Relaxed structures from a DFT study of In on Ga's site next to interstitial H in GaN (P63mc)

They can include metastable forms, forms that only their symmetry keeps from distorting, and reference structures, such as a clean host or a free molecule. Many lattices were held, and may come from another functional. Learned potentials proposed many of the starting structures, and made any amorphous part.

A supercell with the defect (77 Ga, 1 H, 1 In and 78 N atoms, charge -1), relaxed in r2SCAN:
157
Lattice="11.1438 -2.7574 5.1846 -1.592 -8.2721 10.3692 6.3679 -5.5148 -10.3692" pbc="T T T"
N 7.961 -6.429 -8.425
Ga 6.369 -7.342 -7.783
N 12.711 -7.358 -5.826
N 6.368 -7.347 -5.832
N 9.544 -7.348 -5.831
N 4.754 -4.613 -5.772
Ga 6.374 -9.185 -5.204
Ga 4.778 -6.449 -5.162
Ga 7.956 -6.44 -5.17
Ga 11.133 -6.438 -5.181
N 6.385 -9.186 -3.267
N 9.574 -9.179 -3.259
N 12.738 -9.191 -3.234
N 15.912 -9.196 -3.232
N 4.783 -6.451 -3.213
N 7.958 -6.441 -3.22
N 11.142 -6.435 -3.23
N 3.185 -3.684 -3.218
N 6.366 -3.679 -3.226
Ga 4.77 -10.073 -2.648
Ga 7.98 -10.102 -2.625
Ga 11.146 -10.108 -2.592
Ga 14.326 -10.113 -2.593
Ga 6.375 -7.374 -2.56
Ga 9.553 -7.354 -2.588
Ga 12.729 -7.354 -2.589
Ga 4.781 -4.608 -2.587
Ga 7.959 -4.599 -2.591
Ga 15.885 -7.374 -2.535
N 4.715 -9.919 -0.756
N 8.047 -10.065 -0.712
N 11.146 -4.594 -0.65
N 11.17 -10.106 -0.64
N 14.333 -10.107 -0.644
N 6.386 -7.379 -0.615
N 3.159 -7.308 -0.638
N 9.567 -7.335 -0.637
N 12.736 -7.349 -0.636
N 4.791 -4.616 -0.635
N 7.962 -4.597 -0.639
N 3.215 -1.884 -0.638
In 4.835 -11.915 0.007
Ga 7.893 -11.892 0.031
Ga 11.134 -11.946 0.003
Ga 14.315 -11.946 -0.022
Ga 6.387 -9.284 0.034
Ga 9.579 -9.177 -0.013
Ga 12.746 -9.188 0.003
Ga 4.794 -6.459 0
Ga 7.958 -6.443 0.004
Ga 11.147 -6.426 0.003
Ga 14.321 -6.433 0.019
Ga 3.2 -3.703 -0.001
Ga 6.37 -3.678 -0.002
Ga 9.553 -3.68 -0.01
Ga 1.62 -0.97 -0.017
H 6.407 -11.008 0.661
N 14.306 -11.933 1.915
N 3.19 -9.192 1.946
N 9.549 -9.194 1.949
N 9.556 -3.682 1.939
N 9.558 -14.713 1.954
N 8.006 -11.976 2.015
N 11.154 -11.948 1.958
N 12.733 -9.186 1.955
N 6.37 -9.139 2.017
N 1.589 -6.432 1.954
N 4.774 -6.426 1.955
N 7.966 -6.425 1.959
N 11.141 -6.437 1.955
N 3.186 -3.676 1.952
N 6.373 -3.678 1.952
N 4.735 -11.972 2.155
Ga 6.383 -12.864 2.627
Ga 9.577 -12.88 2.612
Ga 12.742 -12.866 2.587
Ga 4.788 -10.099 2.629
Ga 7.95 -10.118 2.597
Ga 11.14 -10.111 2.59
Ga 14.322 -10.11 2.597
Ga 3.188 -7.354 2.586
Ga 9.548 -7.358 2.591
Ga 12.732 -7.352 2.598
Ga 6.37 -7.326 2.615
Ga 1.593 -4.591 2.583
Ga 4.778 -4.594 2.588
Ga 7.967 -4.593 2.592
Ga 11.146 -4.596 2.587
Ga 3.184 -1.832 2.585
Ga 6.369 -1.841 2.59
N 14.222 -15.683 4.502
N 12.724 -12.868 4.544
N 1.603 -10.116 4.54
N 11.138 -10.109 4.547
N 3.186 -7.354 4.537
N 9.546 -7.358 4.547
N 12.727 -7.343 4.549
N 1.597 -4.59 4.529
N 4.777 -4.598 4.539
N 7.948 -4.613 4.545
N 11.135 -4.604 4.541
N 6.375 -12.876 4.583
N 9.559 -12.873 4.568
N 4.771 -10.099 4.584
N 7.957 -10.111 4.559
N 6.362 -7.344 4.57
Ga 12.709 -14.712 5.183
Ga 4.77 -11.952 5.183
Ga 7.964 -11.951 5.192
Ga 11.143 -11.948 5.189
Ga 14.3 -11.902 5.169
Ga 3.18 -9.184 5.2
Ga 6.367 -9.187 5.193
Ga 9.546 -9.195 5.185
Ga 12.72 -9.174 5.187
Ga 1.599 -6.429 5.165
Ga 4.768 -6.431 5.193
Ga 7.955 -6.439 5.192
Ga 11.134 -6.433 5.183
Ga 3.19 -3.67 5.169
Ga 6.365 -3.68 5.182
Ga 9.535 -3.691 5.182
N 12.726 -14.712 7.14
N 7.962 -11.948 7.146
N 11.15 -11.948 7.142
N 6.367 -9.192 7.147
N 9.552 -9.192 7.138
N 1.605 -6.426 7.102
N 4.768 -6.432 7.143
N 7.957 -6.438 7.143
N 11.14 -6.43 7.136
N 3.178 -9.183 7.151
Ga 0.029 -7.381 7.721
Ga 9.555 -12.869 7.771
Ga 12.748 -12.872 7.772
Ga 1.594 -10.116 7.784
Ga 4.771 -10.111 7.779
Ga 7.959 -10.109 7.779
Ga 11.144 -10.11 7.776
Ga 6.358 -7.353 7.775
Ga 9.551 -7.353 7.775
Ga 3.171 -7.341 7.805
N 0.136 -7.505 9.613
N 4.773 -10.11 9.731
N 7.96 -10.109 9.73
N 11.145 -10.11 9.726
N 6.361 -7.353 9.721
N 9.551 -7.352 9.725
N 3.175 -7.333 9.751
Ga 11.149 -11.959 10.347
Ga 3.179 -9.174 10.367
Ga 6.362 -9.189 10.36
Ga 9.552 -9.191 10.369
N 11.148 -11.982 12.284
N 6.362 -9.187 12.309
N 9.556 -9.19 12.322
Ga 7.949 -10.115 12.941

A supercell with the defect (35 Ga, 1 H, 1 In and 36 N atoms, charge -1), relaxed in r2SCAN:
73
Lattice="-7.9599 2.7574 5.1846 7.9599 -2.7574 5.1846 4.7759 8.2721 5.1846" pbc="T T T"
N 0.004 1.843 1.956
Ga -1.595 0.925 2.608
Ga 1.6 0.931 2.627
N 4.778 0.923 4.54
N -3.094 3.715 4.475
N 0.022 3.688 4.536
N 6.371 -1.845 4.561
N -1.604 0.932 4.553
N 1.584 0.927 4.578
N 3.178 3.674 4.561
Ga 4.784 -0.915 5.173
Ga -0.023 1.848 5.172
Ga 3.185 1.838 5.174
Ga -3.246 1.889 5.211
Ga 6.359 1.856 5.173
Ga -1.565 4.614 5.166
Ga 1.6 4.595 5.194
Ga 4.758 4.587 5.197
Ga 3.16 7.348 5.196
H -4.736 2.777 5.841
N 4.794 -0.912 7.111
N 3.206 1.838 7.112
N -0.014 1.855 7.108
N 6.389 1.856 7.113
N -1.596 4.597 7.125
N 1.599 4.582 7.145
N 7.961 4.606 7.13
N 0 7.317 7.111
N -3.139 1.813 7.193
N -4.778 4.646 7.197
N 4.766 4.593 7.15
N 3.171 7.35 7.151
N 6.324 7.331 7.334
Ga 4.802 0.928 7.748
Ga 1.589 0.955 7.723
Ga 0.032 9.162 7.723
Ga -1.565 0.911 7.794
Ga 7.968 0.928 7.771
Ga -3.192 3.673 7.769
Ga -0.006 3.678 7.774
Ga 3.187 3.652 7.803
Ga 6.37 3.687 7.77
Ga 9.55 3.684 7.775
Ga -1.595 6.431 7.774
Ga 1.588 6.42 7.785
Ga 4.738 6.416 7.839
Ga 7.973 6.444 7.806
Ga -4.772 6.459 7.798
N 1.529 1.108 9.617
N 0.138 9.037 9.617
N 3.202 3.633 9.749
N -0.02 3.716 9.723
N 6.37 3.695 9.718
N 9.536 3.673 9.727
N -1.607 6.441 9.726
N 1.619 6.381 9.732
N -3.29 9.136 9.694
N 4.75 6.422 9.783
N 7.966 6.432 9.76
Ga 3.204 1.733 10.401
Ga -0.026 1.884 10.364
Ga 1.617 4.555 10.369
Ga 4.764 4.575 10.379
Ga 7.956 4.589 10.36
Ga 0.028 7.297 10.353
Ga 6.357 7.349 10.367
Ga 3.164 7.37 10.377
In -1.533 10.141 10.373
N 1.596 4.606 12.323
N 4.783 4.591 12.323
N 3.18 7.354 12.324
N 6.374 7.352 12.332
Ga 4.768 6.427 12.945

A supercell with the defect (35 Ga, 1 H, 1 In and 36 N atoms, charge -1), relaxed in HSE06:
73
Lattice="-7.9599 2.7574 5.1846 7.9599 -2.7574 5.1846 4.7759 8.2721 5.1846" pbc="T T T"
N 0.005 1.842 1.955
Ga -1.594 0.925 2.605
Ga 1.601 0.93 2.625
N 4.779 0.922 4.54
N -3.098 3.713 4.477
N 0.021 3.688 4.536
N 6.371 -1.845 4.561
N -1.6 0.93 4.552
N 1.585 0.928 4.577
N 3.178 3.675 4.561
Ga 4.784 -0.915 5.172
Ga -0.022 1.848 5.172
Ga 3.186 1.839 5.173
Ga -3.245 1.886 5.209
Ga 6.36 1.855 5.172
Ga -1.568 4.612 5.164
Ga 1.599 4.595 5.192
Ga 4.759 4.588 5.195
Ga 3.161 7.347 5.194
H -4.74 2.776 5.863
N 4.794 -0.913 7.111
N 3.205 1.839 7.113
N -0.013 1.854 7.109
N 6.388 1.855 7.115
N -1.596 4.597 7.125
N 1.598 4.582 7.145
N 7.961 4.606 7.131
N 0 7.318 7.112
N -3.139 1.812 7.193
N -4.777 4.648 7.197
N 4.767 4.592 7.15
N 3.172 7.349 7.151
N 6.323 7.33 7.334
Ga 4.801 0.927 7.748
Ga 1.589 0.955 7.723
Ga 0.032 9.163 7.724
Ga -1.566 0.911 7.793
Ga 7.968 0.928 7.77
Ga -3.192 3.672 7.768
Ga -0.007 3.678 7.772
Ga 3.187 3.652 7.801
Ga 6.37 3.687 7.769
Ga 9.55 3.683 7.775
Ga -1.595 6.43 7.773
Ga 1.588 6.42 7.784
Ga 4.739 6.416 7.838
Ga 7.972 6.444 7.805
Ga -4.772 6.459 7.797
N 1.53 1.104 9.618
N 0.135 9.04 9.618
N 3.201 3.639 9.748
N -0.019 3.715 9.723
N 6.37 3.694 9.719
N 9.537 3.674 9.727
N -1.606 6.44 9.727
N 1.618 6.384 9.732
N -3.286 9.137 9.695
N 4.752 6.422 9.783
N 7.966 6.431 9.76
Ga 3.202 1.737 10.399
Ga -0.023 1.883 10.361
Ga 1.616 4.558 10.367
Ga 4.764 4.575 10.378
Ga 7.955 4.589 10.36
Ga 0.028 7.3 10.352
Ga 6.357 7.349 10.366
Ga 3.166 7.369 10.376
In -1.532 10.143 10.375
N 1.596 4.606 12.323
N 4.783 4.592 12.324
N 3.181 7.354 12.325
N 6.374 7.352 12.332
Ga 4.768 6.427 12.946

A supercell with the defect (35 Ga, 1 H, 1 In and 36 N atoms, charge -1), relaxed in PBEsol:
73
Lattice="-7.9599 2.7574 5.1846 7.9599 -2.7574 5.1846 4.7759 8.2721 5.1846" pbc="T T T"
N 0.005 1.842 1.955
Ga -1.593 0.925 2.606
Ga 1.602 0.931 2.623
N 4.779 0.922 4.538
N -3.099 3.712 4.478
N 0.021 3.687 4.535
N 6.372 -1.845 4.562
N -1.601 0.931 4.551
N 1.585 0.928 4.576
N 3.178 3.675 4.562
Ga 4.784 -0.915 5.172
Ga -0.021 1.847 5.171
Ga 3.186 1.838 5.173
Ga -3.241 1.884 5.209
Ga 6.359 1.856 5.173
Ga -1.567 4.612 5.165
Ga 1.598 4.595 5.194
Ga 4.758 4.587 5.198
Ga 3.16 7.347 5.196
H -4.739 2.776 5.875
N 4.795 -0.912 7.11
N 3.207 1.838 7.112
N -0.013 1.854 7.107
N 6.389 1.855 7.114
N -1.596 4.596 7.124
N 1.598 4.582 7.145
N 7.961 4.607 7.129
N -0.001 7.317 7.11
N -3.137 1.811 7.192
N -4.777 4.649 7.196
N 4.766 4.592 7.15
N 3.171 7.349 7.15
N 6.321 7.33 7.337
Ga 4.801 0.927 7.749
Ga 1.59 0.955 7.722
Ga 0.032 9.163 7.723
Ga -1.563 0.91 7.795
Ga 7.968 0.928 7.771
Ga -3.192 3.672 7.767
Ga -0.007 3.678 7.773
Ga 3.187 3.652 7.802
Ga 6.371 3.687 7.77
Ga 9.55 3.684 7.775
Ga -1.595 6.43 7.774
Ga 1.587 6.42 7.785
Ga 4.736 6.415 7.84
Ga 7.973 6.445 7.803
Ga -4.772 6.462 7.799
N 1.531 1.109 9.616
N 0.139 9.039 9.617
N 3.202 3.635 9.748
N -0.019 3.716 9.723
N 6.369 3.694 9.718
N 9.536 3.673 9.726
N -1.608 6.442 9.726
N 1.618 6.382 9.731
N -3.29 9.135 9.693
N 4.75 6.422 9.783
N 7.966 6.432 9.758
Ga 3.203 1.739 10.399
Ga -0.025 1.883 10.363
Ga 1.616 4.556 10.369
Ga 4.763 4.575 10.379
Ga 7.954 4.589 10.36
Ga 0.027 7.298 10.353
Ga 6.357 7.349 10.365
Ga 3.165 7.369 10.377
In -1.533 10.142 10.374
N 1.596 4.607 12.322
N 4.784 4.591 12.323
N 3.181 7.354 12.324
N 6.374 7.352 12.33
Ga 4.769 6.428 12.944

A supercell with the defect (35 Ga, 1 H, 1 In and 36 N atoms, charge -1), relaxed in RPBE:
73
Lattice="-7.9599 2.7574 5.1846 7.9599 -2.7574 5.1846 4.7759 8.2721 5.1846" pbc="T T T"
N 0.005 1.842 1.955
Ga -1.594 0.925 2.606
Ga 1.603 0.931 2.621
N 4.779 0.922 4.536
N -3.097 3.712 4.477
N 0.022 3.688 4.535
N 6.372 -1.846 4.563
N -1.604 0.932 4.552
N 1.584 0.928 4.575
N 3.178 3.676 4.563
Ga 4.784 -0.915 5.17
Ga -0.022 1.848 5.169
Ga 3.186 1.838 5.171
Ga -3.241 1.885 5.211
Ga 6.358 1.856 5.172
Ga -1.566 4.613 5.165
Ga 1.599 4.596 5.196
Ga 4.758 4.587 5.199
Ga 3.159 7.348 5.197
H -4.74 2.775 5.877
N 4.795 -0.912 7.109
N 3.208 1.838 7.11
N -0.012 1.854 7.106
N 6.389 1.856 7.114
N -1.596 4.596 7.124
N 1.598 4.582 7.146
N 7.96 4.608 7.129
N -0.001 7.317 7.11
N -3.133 1.809 7.193
N 4.765 4.592 7.151
N -4.777 4.653 7.197
N 3.17 7.35 7.151
N 6.318 7.329 7.336
Ga 4.802 0.926 7.747
Ga 1.592 0.954 7.719
Ga 0.032 9.164 7.72
Ga -1.559 0.909 7.796
Ga 7.969 0.928 7.771
Ga -3.193 3.671 7.764
Ga -0.007 3.677 7.774
Ga 3.186 3.65 7.803
Ga 6.37 3.688 7.77
Ga 9.549 3.685 7.775
Ga -1.595 6.43 7.775
Ga 1.586 6.42 7.786
Ga 4.733 6.414 7.841
Ga 7.973 6.446 7.801
Ga -4.772 6.465 7.801
N 1.532 1.109 9.615
N 0.14 9.038 9.616
N 3.203 3.632 9.749
N -0.02 3.716 9.723
N 6.368 3.695 9.717
N 9.535 3.674 9.726
N -1.608 6.443 9.726
N 1.619 6.38 9.732
N -3.291 9.135 9.692
N 4.749 6.422 9.785
N 7.966 6.432 9.757
Ga 3.205 1.737 10.401
Ga -0.025 1.883 10.365
Ga 1.617 4.553 10.369
Ga 4.763 4.574 10.379
Ga 7.954 4.59 10.359
Ga 0.027 7.297 10.354
Ga 6.356 7.349 10.364
Ga 3.163 7.371 10.377
In -1.535 10.14 10.373
N 1.596 4.608 12.322
N 4.785 4.592 12.323
N 3.181 7.354 12.324
N 6.375 7.352 12.33
Ga 4.77 6.428 12.943
